Relaxed point defects in Ga4Sb2SnTe (I-4)

Each is one defect in a periodic cell, named by the atoms that it adds and removes. Nearby atoms may have rearranged, and its site needn't be the most stable one. Unless it was free, the lattice is the bulk crystal's, which may come from another functional.

One Te vacancy (Ga24Sb12Sn6Te5, charge -2), loosely relaxed in r2SCAN+rVV10:
47
Lattice="3.08 -9.24 -6.1057 3.08 9.24 -6.1057 9.24 -3.08 6.1057" pbc="T T T"
Sb 6.21 -3.015 -9.17
Ga 4.738 -4.593 -7.604
Ga 7.673 -1.539 -7.462
Ga 4.736 1.586 -7.483
Sn 6.397 -6.271 -6.415
Sb 9.345 -3.187 -6.227
Sb 3.09 -3.105 -6.112
Sn 6.111 6.079 -5.963
Sn 6.222 0.071 -5.925
Sb 9.058 2.97 -5.871
Sb 3.24 3.14 -5.879
Ga 4.736 -7.602 -4.778
Ga 7.712 -4.687 -4.753
Ga 13.779 -4.647 -4.735
Ga 10.733 -1.508 -4.702
Ga 4.548 -1.473 -4.608
Ga 7.328 1.655 -4.053
Ga 4.969 4.478 -4.118
Te 6.174 -9.237 -3.06
Sb 3.17 -6.174 -3.071
Sb 9.164 -6.176 -3.061
Te 6.156 -3.127 -3.054
Te 12.315 -3.038 -2.985
Sb 9.225 0.001 -2.994
Te 12.319 3.024 -3.002
Sb 9.203 6.129 -3.002
Sb 3.139 0.025 -2.91
Ga 5.117 1.978 -2.274
Ga 7.264 4.253 -2.168
Ga 10.724 -10.746 -1.545
Ga 10.693 -4.675 -1.473
Ga 7.664 -7.652 -1.377
Ga 4.577 -4.656 -1.364
Ga 1.575 -1.563 -1.391
Ga 7.746 -1.53 -1.416
Ga 10.728 1.482 -1.314
Sb 6.051 0.123 -0.205
Sn 9.061 3.207 -0.192
Sb 12.303 -12.279 -0.012
Sn 9.239 -9.22 -0.002
Sn 9.228 -3.133 0.038
Ga 7.604 1.629 1.345
Ga 4.713 -1.575 1.38
Ga 10.827 -7.785 1.482
Ga 7.622 -4.593 1.482
Ga 10.865 -1.672 1.459
Te 9.261 0.044 2.945

One Te vacancy (Ga24Sb12Sn6Te5, charge -3, atomic moments summing to 0.6 μB), loosely relaxed in r2SCAN+rVV10:
47
Lattice="3.08 -9.24 -6.1057 3.08 9.24 -6.1057 9.24 -3.08 6.1057" pbc="T T T"
Sb 6.249 -3.081 -9.165
Ga 4.744 -4.602 -7.572
Ga 4.723 1.563 -7.487
Ga 7.661 -1.554 -7.448
Sn 6.361 -6.296 -6.349
Sb 9.356 -3.188 -6.213
Sb 3.09 -3.083 -6.111
Sn 6.251 0.1 -5.923
Sb 9.096 2.97 -5.944
Sb 3.211 3.137 -5.928
Sn 6.091 6.069 -5.945
Ga 7.705 -4.677 -4.753
Ga 4.706 -7.603 -4.721
Ga 13.814 -4.698 -4.71
Ga 10.698 -1.477 -4.687
Ga 4.557 -1.433 -4.62
Ga 7.256 1.841 -4.092
Ga 5.003 4.365 -4.138
Sb 9.204 -6.17 -3.097
Te 6.156 -3.104 -3.063
Sb 9.155 0.065 -3.062
Te 6.187 -9.252 -3.042
Sb 3.144 -6.156 -3.048
Te 12.323 -3.036 -3.018
Te 12.322 3.043 -3.022
Sb 9.186 6.067 -2.982
Sb 3.153 0.061 -2.908
Ga 5.128 2.017 -2.166
Ga 7.217 4.162 -2.136
Ga 10.713 -10.793 -1.53
Ga 10.701 -4.658 -1.49
Ga 7.711 -7.635 -1.412
Ga 4.583 -4.624 -1.367
Ga 1.6 -1.548 -1.411
Ga 7.747 -1.495 -1.443
Ga 10.702 1.476 -1.367
Sb 6.053 0.096 -0.158
Sn 9.089 3.202 -0.187
Sb 12.313 -12.302 0.009
Sn 9.24 -9.233 -0.007
Sn 9.226 -3.109 0.014
Ga 7.65 1.603 1.342
Ga 7.615 -4.585 1.449
Ga 4.714 -1.609 1.406
Ga 10.824 -7.777 1.472
Ga 10.863 -1.661 1.451
Te 9.265 0.022 2.98

One Sb vacancy (Ga24Sb11Sn6Te6, charge +3), relaxed in r2SCAN+rVV10:
47
Lattice="3.08 -9.24 -6.1057 3.08 9.24 -6.1057 9.24 -3.08 6.1057" pbc="T T T"
Sb 6.209 -3.076 -9.101
Te 9.298 -0.027 -9.093
Sb 6.116 3.099 -9.061
Ga 4.623 -4.586 -7.565
Ga 7.644 -1.525 -7.488
Ga 4.666 1.537 -7.478
Sn 6.163 -6.179 -6.231
Sb 9.19 -3.125 -6.089
Sn 6.17 0.012 -6.051
Sn 12.321 -0.051 -5.973
Sn 6.157 6.159 -5.993
Ga 4.61 -1.527 -4.666
Ga 7.657 -4.726 -4.621
Ga 10.696 -1.554 -4.621
Ga 7.756 1.491 -4.641
Ga 4.568 4.645 -4.612
Ga 4.872 -7.382 -4.354
Ga 13.608 -4.937 -4.386
Sb 9.24 -6.164 -3.059
Sb 9.247 -0.001 -3.056
Sb 3.097 0.062 -3.138
Te 6.181 3.086 -3.075
Te 6.143 -3.087 -3.05
Te 12.302 -3.067 -3.003
Ga 10.45 -10.554 -1.751
Ga 1.879 -1.765 -1.743
Ga 7.744 -1.51 -1.481
Ga 4.61 1.504 -1.503
Ga 10.765 1.504 -1.492
Ga 7.7 4.696 -1.488
Ga 7.83 -7.697 -1.421
Ga 4.585 -4.614 -1.414
Ga 10.685 -4.648 -1.44
Sn 9.244 3.109 -0.162
Sb 6.182 -6.183 -0.013
Sb 12.302 -6.156 -0.016
Sn 9.214 -3.064 -0.04
Sb 6.198 0.043 -0.039
Sb 12.31 0.021 0.001
Ga 7.7 -4.571 1.393
Ga 10.763 -1.584 1.39
Ga 4.662 -1.5 1.409
Ga 7.691 1.674 1.415
Ga 10.865 -7.772 1.453
Te 9.249 -6.182 2.993
Sb 6.122 -3.124 2.952
Te 9.246 0.032 2.986

One Sb vacancy (Ga24Sb11Sn6Te6, charge -3), loosely relaxed in r2SCAN+rVV10:
47
Lattice="3.08 -9.24 -6.1057 3.08 9.24 -6.1057 9.24 -3.08 6.1057" pbc="T T T"
Sb 6.095 -2.951 -9.317
Te 9.252 -0.039 -9.162
Ga 4.725 -4.56 -7.642
Ga 7.611 -1.62 -7.584
Ga 4.656 1.564 -7.624
Sn 12.507 -0.301 -6.185
Sn 5.99 -6.246 -6.054
Sb 9.2 -3.142 -6.094
Sn 6.103 -0.029 -6.125
Ga 4.3 -8.19 -4.984
Ga 14.27 -4.034 -4.965
Ga 7.65 -4.77 -4.659
Ga 7.701 1.467 -4.698
Ga 4.602 4.768 -4.717
Ga 4.506 -1.466 -4.612
Ga 10.747 -1.515 -4.64
Sb 3.124 -6.311 -3.228
Te 6.157 -3.067 -3.052
Sb 9.238 0.04 -3.054
Te 6.176 3.115 -3.113
Sb 9.264 -6.181 -3.041
Te 12.285 -3.118 -3.048
Sb 9.28 6.118 -2.995
Sb 3.02 0.032 -2.943
Ga 7.867 -7.837 -1.466
Ga 4.427 -4.638 -1.548
Ga 4.553 1.627 -1.461
Ga 10.733 1.62 -1.481
Ga 10.689 -4.617 -1.397
Ga 7.756 -1.478 -1.416
Ga 7.784 4.574 -1.417
Ga 1.155 -0.69 -0.972
Sb 6.166 -6.2 -0.077
Sn 2.926 -2.838 -0.119
Sb 12.3 -6.2 -0.006
Sb 12.327 0.027 -0.049
Sb 6.196 0.104 0.027
Sn 9.214 -3.057 0.072
Sn 9.461 3.257 0.125
Ga 10.743 -7.837 1.428
Ga 7.653 -4.637 1.476
Ga 4.685 -1.602 1.458
Ga 10.829 -1.539 1.489
Ga 7.844 1.66 1.475
Te 9.303 -6.142 3.044
Te 9.237 -0.058 3.129
Ga 8.062 -2.329 5.014

One Sb vacancy (Ga24Sb11Sn6Te6, charge +1), relaxed in r2SCAN+rVV10:
47
Lattice="3.08 -9.24 -6.1057 3.08 9.24 -6.1057 9.24 -3.08 6.1057" pbc="T T T"
Sb 6.202 -3.088 -9.137
Te 9.261 -0.036 -9.104
Sb 6.095 3.126 -9.08
Ga 4.603 -4.609 -7.613
Ga 7.611 -1.551 -7.481
Ga 4.666 1.541 -7.504
Sn 6.17 -6.174 -6.245
Sb 9.208 -3.136 -6.105
Sn 6.116 -0.01 -6.034
Ga 10.777 -1.525 -4.698
Ga 7.739 1.498 -4.687
Ga 4.617 4.731 -4.724
Ga 7.677 -4.736 -4.624
Ga 4.548 -1.523 -4.61
Ga 4.826 -7.388 -4.392
Ga 13.64 -4.913 -4.45
Te 6.16 -3.084 -3.055
Sb 9.278 0.01 -3.122
Te 6.174 3.118 -3.132
Sb 9.251 -6.186 -3.047
Te 12.3 -3.089 -3.013
Sb 3.003 -0.003 -3.046
Ga 4.596 1.505 -1.565
Ga 10.79 1.544 -1.57
Ga 7.796 -1.496 -1.488
Ga 7.73 4.695 -1.54
Ga 7.89 -7.802 -1.42
Ga 10.678 -4.654 -1.408
Ga 4.486 -4.507 -1.414
Ga 1.095 -1.003 -1.34
Sn 9.228 3.068 -0.167
Sn 9.48 -9.542 -0.073
Sb 6.167 -6.171 -0.065
Sn 2.875 -2.786 -0.058
Sb 6.199 0.054 -0.055
Sb 12.302 -6.186 -0.003
Sn 9.217 -3.06 0.018
Sb 12.313 0.043 -0.037
Ga 10.774 -7.812 1.414
Ga 7.64 -4.586 1.432
Ga 10.826 -1.562 1.418
Ga 4.664 -1.544 1.409
Ga 7.719 1.622 1.455
Te 9.274 -6.105 3.013
Sb 6.214 -3.046 3.047
Te 9.242 -0.062 3.042
Ga 8.172 -2.085 4.759

One Sb vacancy (Ga24Sb11Sn6Te6, charge -1), relaxed in r2SCAN+rVV10:
47
Lattice="3.08 -9.24 -6.1057 3.08 9.24 -6.1057 9.24 -3.08 6.1057" pbc="T T T"
Sb 6.129 3.014 -9.212
Sb 6.172 -3.036 -9.121
Te 9.197 -0.06 -9.143
Ga 4.654 -4.652 -7.585
Ga 7.675 -1.617 -7.468
Ga 4.66 1.604 -7.512
Sn 12.488 -0.34 -6.182
Sn 5.837 -6.462 -6.06
Sn 6.131 -0.013 -6.081
Sb 3.118 3.179 -6.093
Sb 9.152 -3.234 -5.997
Ga 4.007 -8.233 -4.757
Ga 14.457 -4.141 -4.718
Ga 4.527 -1.515 -4.651
Ga 7.523 -4.918 -4.617
Ga 10.771 -1.587 -4.606
Ga 7.718 1.473 -4.646
Ga 4.65 4.797 -4.625
Te 6.149 -3.076 -3.063
Sb 9.301 0.052 -3.053
Sb 9.249 -6.2 -3.03
Te 12.371 -3.086 -2.986
Sb 3.023 0.005 -3.04
Te 6.199 3.122 -3.045
Ga 7.841 -7.853 -1.459
Ga 4.453 -4.585 -1.509
Ga 7.787 -1.466 -1.462
Ga 4.524 1.552 -1.48
Ga 10.793 1.641 -1.479
Ga 10.706 -4.62 -1.432
Ga 7.792 4.7 -1.44
Ga 1.081 -0.981 -1.348
Sb 6.136 -6.196 -0.077
Sn 2.918 -2.819 -0.096
Sb 12.274 -6.22 -0.022
Sn 9.229 -3.046 0.021
Sb 6.261 0.167 -0.026
Sn 9.564 3.409 0.028
Ga 10.746 -7.856 1.41
Ga 7.624 -4.594 1.405
Ga 4.673 -1.487 1.389
Ga 10.849 -1.534 1.425
Ga 7.882 1.811 1.42
Te 9.267 -6.123 2.964
Sb 6.178 -3.044 3.019
Te 9.243 -0.027 3.019
Ga 8.147 -2.085 4.706

One Sb vacancy (Ga24Sb11Sn6Te6, charge -2, atomic moments summing to 0.6 μB), loosely relaxed in r2SCAN+rVV10:
47
Lattice="3.08 -9.24 -6.1057 3.08 9.24 -6.1057 9.24 -3.08 6.1057" pbc="T T T"
Sb 6.118 -2.991 -9.222
Te 9.224 -0.056 -9.149
Ga 4.695 -4.611 -7.605
Ga 4.664 1.597 -7.574
Ga 7.637 -1.626 -7.528
Sn 12.483 -0.305 -6.166
Sn 5.919 -6.367 -6.057
Sn 6.117 -0.015 -6.107
Sb 3.099 3.147 -6.123
Sb 9.169 -3.192 -6.043
Ga 4.132 -8.274 -4.909
Ga 14.375 -4.057 -4.868
Ga 7.705 1.477 -4.672
Ga 4.613 4.788 -4.665
Ga 7.579 -4.846 -4.64
Ga 4.523 -1.493 -4.636
Ga 10.744 -1.549 -4.618
Sb 3.112 -6.276 -3.176
Te 6.156 -3.069 -3.054
Sb 9.263 0.056 -3.052
Te 6.18 3.124 -3.08
Sb 9.255 -6.19 -3.037
Te 12.328 -3.092 -3.023
Sb 3.021 0.012 -2.994
Ga 7.848 -7.839 -1.466
Ga 4.449 -4.614 -1.527
Ga 4.542 1.581 -1.478
Ga 10.76 1.637 -1.482
Ga 10.704 -4.621 -1.421
Ga 7.781 -1.476 -1.441
Ga 7.782 4.64 -1.434
Ga 1.115 -0.853 -1.166
Sb 6.156 -6.192 -0.067
Sn 2.936 -2.84 -0.095
Sb 12.284 -6.213 -0.01
Sn 9.232 -3.053 0.046
Sb 6.231 0.129 -0.005
Sn 9.502 3.333 0.075
Ga 10.75 -7.845 1.439
Ga 7.651 -4.613 1.449
Ga 4.689 -1.542 1.429
Ga 10.837 -1.533 1.466
Ga 7.86 1.728 1.451
Te 9.293 -6.119 3.023
Sb 6.195 -3.083 3.071
Te 9.231 -0.049 3.086
Ga 8.11 -2.181 4.851

One Sb vacancy (Ga24Sb11Sn6Te6, charge -4, atomic moments summing to 0.6 μB), relaxed in r2SCAN+rVV10:
47
Lattice="3.08 -9.24 -6.1057 3.08 9.24 -6.1057 9.24 -3.08 6.1057" pbc="T T T"
Sb 6.108 -2.978 -9.329
Ga 4.751 -4.558 -7.626
Ga 7.627 -1.608 -7.62
Ga 4.66 1.57 -7.644
Sb 9.221 -3.113 -6.113
Sn 6.116 -0.023 -6.149
Sn 5.978 -6.254 -6.023
Ga 4.141 -8.161 -5.095
Ga 14.37 -4.113 -5.075
Ga 7.663 -4.743 -4.69
Ga 10.767 -1.482 -4.654
Ga 7.698 1.467 -4.695
Ga 4.623 4.731 -4.713
Ga 4.507 -1.426 -4.609
Sb 3.125 -6.273 -3.232
Te 6.138 -9.248 -3.101
Sb 9.254 -6.164 -3.055
Te 6.156 -3.065 -3.059
Te 12.326 -3.117 -3.105
Sb 9.228 0.021 -3.054
Te 6.178 3.083 -3.083
Sb 2.976 -0.029 -2.896
Sb 9.345 6.183 -2.922
Ga 7.819 -7.812 -1.481
Ga 4.45 -4.661 -1.517
Ga 10.708 1.591 -1.458
Ga 10.716 -4.594 -1.439
Ga 7.749 -1.493 -1.413
Ga 4.518 1.589 -1.435
Ga 7.816 4.587 -1.418
Ga 11.259 -11.375 -1.026
Ga 1.035 -0.893 -0.932
Sn 9.399 -9.45 -0.095
Sn 2.986 -2.906 -0.104
Sb 6.172 -6.186 -0.048
Sb 12.312 -6.17 -0.014
Sb 12.323 -0.003 -0.036
Sb 6.167 0.06 0.04
Sn 9.224 -3.07 0.066
Sn 9.442 3.237 0.143
Ga 10.736 -7.79 1.437
Ga 7.65 -4.607 1.512
Ga 4.682 -1.652 1.507
Ga 10.83 -1.572 1.516
Ga 7.81 1.644 1.454
Te 9.281 -6.135 3.076
Te 9.247 -0.021 3.111

One Sn vacancy (Ga24Sb12Sn5Te6, charge -4), relaxed in r2SCAN+rVV10:
47
Lattice="3.08 -9.24 -6.1057 3.08 9.24 -6.1057 9.24 -3.08 6.1057" pbc="T T T"
Te 9.241 -0.023 -9.128
Sb 6.164 -2.925 -9.01
Sb 6.134 2.982 -8.999
Ga 4.654 -4.546 -7.518
Ga 7.207 -1.07 -7.091
Ga 5.061 1.173 -7.054
Sn 6.148 -6.161 -6.094
Sb 9.121 -2.982 -6.146
Sn 12.327 -0.01 -6.058
Sb 3.133 3.076 -6.136
Sn 6.174 6.131 -6.112
Sb 3.2 -2.975 -5.986
Sb 9.135 2.919 -6.047
Ga 5.128 -0.965 -5.168
Ga 7.168 0.948 -5.175
Ga 4.606 -7.621 -4.582
Ga 7.744 -4.667 -4.641
Ga 13.861 -4.696 -4.626
Ga 10.743 -1.554 -4.608
Ga 4.504 4.767 -4.574
Sb 3.212 -0.02 -3.232
Sb 9.119 0.034 -3.218
Te 6.167 -3.082 -3.09
Te 6.135 3.083 -3.13
Sb 9.219 6.145 -3.062
Sb 9.259 -6.175 -3.047
Te 12.386 -3.077 -2.998
Ga 7.796 -1.554 -1.523
Ga 1.708 -1.488 -1.53
Ga 10.669 1.449 -1.504
Ga 4.527 1.555 -1.523
Ga 7.625 4.663 -1.451
Ga 10.716 -10.827 -1.422
Ga 7.751 -7.687 -1.446
Ga 4.648 -4.671 -1.446
Ga 10.785 -4.685 -1.436
Sb 6.17 0.002 -0.074
Sn 9.226 3.103 -0.055
Sn 9.252 -3.099 -0.01
Sb 0.054 -0.025 -0.004
Ga 7.625 -4.623 1.395
Ga 4.634 -1.558 1.438
Ga 10.824 -1.567 1.441
Ga 7.677 1.596 1.422
Ga 10.905 -7.787 1.49
Te 9.261 -6.171 3.043
Te 9.227 0.003 3.062

One Sn vacancy (Ga24Sb12Sn5Te6, charge +2), relaxed in r2SCAN+rVV10:
47
Lattice="3.08 -9.24 -6.1057 3.08 9.24 -6.1057 9.24 -3.08 6.1057" pbc="T T T"
Sb 6.202 -2.954 -9.106
Te 9.223 0.02 -9.14
Sb 6.178 3.003 -9.119
Ga 4.735 -4.595 -7.64
Ga 7.469 -1.229 -7.383
Ga 5.109 1.299 -7.268
Sb 3.083 -9.208 -6.101
Sn 6.161 -6.148 -6.144
Sb 9.186 -2.989 -6.098
Sb 3.179 2.996 -6.131
Ga 7.727 1.455 -4.774
Ga 4.637 -7.625 -4.655
Ga 7.726 -4.667 -4.706
Ga 13.878 -4.641 -4.629
Ga 10.816 -1.505 -4.629
Ga 4.58 4.705 -4.648
Ga 4.259 -1.724 -4.424
Sb 9.257 -6.138 -3.114
Te 6.164 -3.057 -3.095
Sb 9.199 -0.061 -3.084
Te 6.134 3.05 -3.113
Sb 3.04 0.106 -3.021
Te 12.442 -3.049 -2.947
Ga 10.749 -10.782 -1.472
Ga 7.789 -7.662 -1.528
Ga 4.527 -4.614 -1.514
Ga 10.726 -4.605 -1.528
Ga 10.74 1.494 -1.506
Ga 7.731 4.661 -1.508
Ga 1.571 -1.512 -1.444
Ga 7.726 -1.528 -1.438
Ga 4.619 1.55 -1.435
Sb 6.15 -6.156 -0.115
Sb 12.273 -6.238 -0.103
Sn 9.231 -9.24 -0.035
Sn 3.071 -3.07 -0.016
Sn 9.211 -3.131 -0.022
Sb 6.142 -0.013 0.017
Sn 9.252 3.094 0.011
Ga 10.755 -1.574 1.404
Ga 7.686 1.588 1.426
Ga 10.777 -7.822 1.501
Ga 7.641 -4.603 1.48
Ga 4.619 -1.614 1.457
Te 9.249 -6.169 3.036
Sb 6.158 -3.062 3.046
Te 9.251 0.02 3.02

One Sn vacancy (Ga24Sb12Sn5Te6, charge -2), loosely relaxed in r2SCAN+rVV10:
47
Lattice="3.08 -9.24 -6.1057 3.08 9.24 -6.1057 9.24 -3.08 6.1057" pbc="T T T"
Te 9.194 -0.021 -9.08
Sb 6.141 -2.964 -9.031
Sb 6.149 3 -9.014
Ga 4.623 -4.548 -7.535
Ga 7.052 -1.045 -7.153
Ga 5.179 1.124 -7.179
Sn 6.146 -6.149 -6.112
Sb 9.085 -2.943 -6.142
Sn 12.333 -0.002 -6.087
Sb 3.181 3.013 -6.117
Sn 6.176 6.138 -6.097
Sb 3.176 -2.996 -5.955
Sb 9.152 2.929 -6.027
Ga 5.099 -1.06 -5.054
Ga 7.217 1.023 -5.073
Ga 7.721 -4.649 -4.661
Ga 4.629 -7.612 -4.588
Ga 13.873 -4.692 -4.648
Ga 10.76 -1.53 -4.641
Ga 4.554 4.734 -4.583
Sb 3.199 -0.02 -3.196
Sb 9.14 0.016 -3.19
Sb 9.256 -6.157 -3.058
Te 6.169 -3.078 -3.065
Te 6.159 3.061 -3.114
Te 12.394 -3.094 -3
Ga 10.735 -10.822 -1.455
Ga 7.739 -7.661 -1.474
Ga 10.787 -4.691 -1.45
Ga 1.699 -1.49 -1.515
Ga 7.79 -1.545 -1.513
Ga 10.702 1.44 -1.539
Ga 4.539 1.552 -1.522
Ga 7.649 4.693 -1.497
Ga 4.648 -4.671 -1.439
Sn 9.257 -3.104 -0.007
Sb 0.055 -0.003 0.002
Sb 6.149 -0.005 -0.046
Sn 9.228 3.096 -0.034
Ga 7.635 -4.619 1.395
Ga 10.818 -1.584 1.443
Ga 7.67 1.589 1.417
Ga 10.859 -7.785 1.487
Ga 4.603 -1.544 1.46
Sb 6.146 -3.07 3.03
Te 9.232 0.01 3.048
Te 9.256 -6.166 3.055

One Sn vacancy (Ga24Sb12Sn5Te6, charge -3, atomic moments summing to 0.6 μB), relaxed in r2SCAN+rVV10:
47
Lattice="3.08 -9.24 -6.1057 3.08 9.24 -6.1057 9.24 -3.08 6.1057" pbc="T T T"
Te 9.215 -0.022 -9.104
Sb 6.15 -2.948 -9.024
Sb 6.146 2.994 -9.015
Ga 4.635 -4.549 -7.532
Ga 7.085 -1.035 -7.116
Ga 5.15 1.128 -7.131
Sn 6.146 -6.154 -6.111
Sb 9.097 -2.956 -6.148
Sn 12.329 -0.004 -6.075
Sb 3.164 3.037 -6.125
Sn 6.177 6.136 -6.101
Sb 3.182 -2.989 -5.978
Sb 9.15 2.932 -6.042
Ga 5.097 -1.044 -5.074
Ga 7.212 1.012 -5.094
Ga 7.73 -4.656 -4.657
Ga 4.625 -7.617 -4.587
Ga 13.869 -4.696 -4.64
Ga 10.752 -1.544 -4.63
Ga 4.533 4.745 -4.579
Sb 3.201 -0.021 -3.205
Sb 9.134 0.021 -3.201
Sb 9.253 -6.163 -3.057
Te 6.168 -3.078 -3.079
Te 6.153 3.067 -3.124
Sb 9.225 6.158 -3.068
Te 12.391 -3.088 -3.004
Ga 7.746 -7.676 -1.462
Ga 1.699 -1.493 -1.516
Ga 7.791 -1.547 -1.515
Ga 10.689 1.44 -1.522
Ga 4.537 1.552 -1.521
Ga 7.639 4.681 -1.473
Ga 10.727 -10.821 -1.438
Ga 4.643 -4.669 -1.442
Ga 10.784 -4.686 -1.448
Sb 6.158 -0.003 -0.06
Sn 9.256 -3.099 -0.013
Sb 0.055 -0.011 -0.001
Sn 9.228 3.097 -0.045
Ga 7.632 -4.615 1.394
Ga 10.822 -1.578 1.444
Ga 7.669 1.595 1.419
Ga 10.88 -7.785 1.488
Ga 4.618 -1.549 1.455
Te 9.256 -6.168 3.047
Te 9.228 0.008 3.051

One Ga vacancy (Ga23Sb12Sn6Te6, charge -3), relaxed in r2SCAN+rVV10:
47
Lattice="3.08 -9.24 -6.1057 3.08 9.24 -6.1057 9.24 -3.08 6.1057" pbc="T T T"
Sb 6.158 -3.082 -9.132
Ga 4.781 1.663 -7.672
Ga 7.719 -1.528 -7.597
Ga 4.782 -4.67 -7.435
Sn 6.165 0.019 -6.163
Sb 9.208 -3.122 -6.104
Sb 3.107 3.063 -6.132
Sb 3.283 -9.035 -5.929
Sn 5.717 -6.478 -5.727
Ga 7.573 -4.803 -4.782
Ga 13.985 -4.619 -4.735
Ga 10.763 -1.497 -4.68
Ga 4.579 -1.429 -4.667
Ga 7.717 1.498 -4.674
Ga 4.601 4.697 -4.649
Sb 3.271 -6.269 -3.314
Te 6.161 -9.235 -3.118
Sb 9.201 -6.152 -3.082
Te 6.153 -3.065 -3.083
Te 12.353 -3.078 -3.076
Sb 9.238 0.002 -3.067
Sb 3.078 0.022 -3.006
Te 6.155 3.072 -3.04
Ga 7.735 -7.756 -1.497
Ga 4.465 -4.675 -1.548
Ga 10.717 -4.634 -1.487
Ga 7.721 -1.508 -1.46
Ga 7.766 4.634 -1.455
Ga 10.805 -10.865 -1.381
Ga 1.524 -1.457 -1.373
Ga 10.726 1.526 -1.45
Ga 4.419 1.661 -1.294
Sb 6.149 -6.156 -0.065
Sn 9.272 -9.237 -0.02
Sb 12.316 -6.142 -0.021
Sn 3.091 -3.071 -0.022
Sn 9.234 -3.072 -0.016
Sb 6.128 0.017 -0.006
Sn 9.259 3.091 0.024
Ga 7.668 -4.584 1.437
Ga 10.841 -7.776 1.488
Ga 4.642 -1.605 1.506
Ga 10.81 -1.605 1.463
Ga 7.678 1.588 1.472
Te 9.243 -6.152 3.049
Sb 6.202 -3.084 3.072
Te 9.262 0.005 3.062

One interstitial Te atom (Ga24Sb12Sn6Te7, charge -2), loosely relaxed in r2SCAN+rVV10:
49
Lattice="3.08 -9.24 -6.1057 3.08 9.24 -6.1057 9.24 -3.08 6.1057" pbc="T T T"
Sb 6.325 -3.307 -8.892
Ga 4.878 1.595 -7.76
Ga 7.8 -1.53 -7.673
Ga 3.997 -5.185 -7.401
Ga 12.863 -2.604 -6.543
Sn 6.156 -6.145 -6.273
Sn 6.292 0.013 -6.251
Sb 3.29 3.099 -6.334
Sb 9.329 -3.07 -6.202
Sn 12.136 0.273 -5.871
Ga 7.719 -4.638 -4.785
Ga 4.677 -1.439 -4.794
Ga 4.795 -7.719 -4.732
Ga 7.795 1.492 -4.734
Ga 4.649 4.738 -4.691
Ga 10.776 -1.568 -4.594
Ga 14.276 -4.904 -4.538
Sb 3.253 -6.11 -3.237
Sb 9.262 -6.131 -3.186
Te 12.501 -3.119 -3.169
Te 6.201 -3.017 -3.164
Sb 3.123 0.001 -3.194
Te 6.191 3.031 -3.209
Te 6.35 -9.23 -3.067
Sb 9.281 0.065 -3.07
Te 10.899 -9.437 -1.819
Ga 7.759 4.675 -1.717
Ga 10.746 -4.572 -1.604
Ga 4.57 1.558 -1.625
Ga 7.753 -7.534 -1.49
Ga 4.567 -4.534 -1.548
Ga 1.667 -1.452 -1.495
Ga 7.751 -1.436 -1.513
Ga 10.754 1.596 -1.441
Sb 6.145 -6.051 -0.09
Sb 12.33 -6.087 -0.117
Sn 9.279 -3.023 -0.131
Sb 6.177 0.108 -0.096
Sn 9.357 3.372 -0.116
Sn 3.135 -3.002 -0.049
Sb 0.101 -0.059 0.037
Ga 10.98 -1.591 1.217
Ga 7.737 1.811 1.203
Ga 7.756 -4.539 1.345
Ga 4.777 -1.571 1.385
Ga 10.861 -7.586 1.488
Te 10.076 0.725 2.132
Sb 6.262 -3.08 2.943
Te 9.291 -6.069 3.049

One interstitial Te atom (Ga24Sb12Sn6Te7, charge -1, atomic moments summing to 0.5 μB), loosely relaxed in r2SCAN+rVV10:
49
Lattice="3.08 -9.24 -6.1057 3.08 9.24 -6.1057 9.24 -3.08 6.1057" pbc="T T T"
Sb 6.238 -0.077 -12.082
Sb 6.315 -3.327 -8.895
Ga 7.771 -1.535 -7.675
Ga 4.893 1.61 -7.729
Ga 4.011 -5.188 -7.401
Ga 13.032 -2.419 -6.754
Sn 6.164 -6.159 -6.286
Sb 3.309 3.115 -6.312
Sb 9.289 -3.09 -6.203
Sn 6.293 0.015 -6.232
Sn 12.098 0.336 -5.847
Ga 7.693 -4.65 -4.772
Ga 4.684 -1.451 -4.785
Ga 4.783 -7.673 -4.712
Ga 10.915 -1.699 -4.684
Ga 7.865 1.447 -4.745
Ga 4.686 4.723 -4.664
Ga 14.206 -4.932 -4.505
Sb 3.246 -6.092 -3.208
Sb 9.256 -6.134 -3.194
Te 6.212 -3.018 -3.157
Sb 3.116 -0.01 -3.196
Te 6.226 2.979 -3.208
Te 6.313 -9.212 -3.062
Te 12.527 -3.165 -3.092
Sb 9.384 -0.033 -3.138
Te 10.862 -9.367 -1.822
Ga 7.702 4.63 -1.674
Ga 10.718 -4.597 -1.578
Ga 4.57 1.542 -1.64
Ga 7.701 -7.494 -1.5
Ga 4.549 -4.487 -1.537
Ga 1.621 -1.418 -1.501
Ga 7.788 -1.426 -1.539
Ga 10.76 1.55 -1.47
Sb 12.335 -6.093 -0.117
Sb 6.127 -6 -0.062
Sn 9.276 -3.012 -0.117
Sb 6.198 0.115 -0.125
Sn 9.367 3.34 -0.146
Sn 3.102 -2.96 -0.035
Ga 11.006 -1.603 1.201
Ga 7.736 1.809 1.183
Ga 7.767 -4.506 1.39
Ga 4.749 -1.501 1.364
Ga 10.88 -7.571 1.508
Te 10.057 0.685 2.139
Sb 6.12 -3.12 2.929
Te 9.284 -6.064 3.061
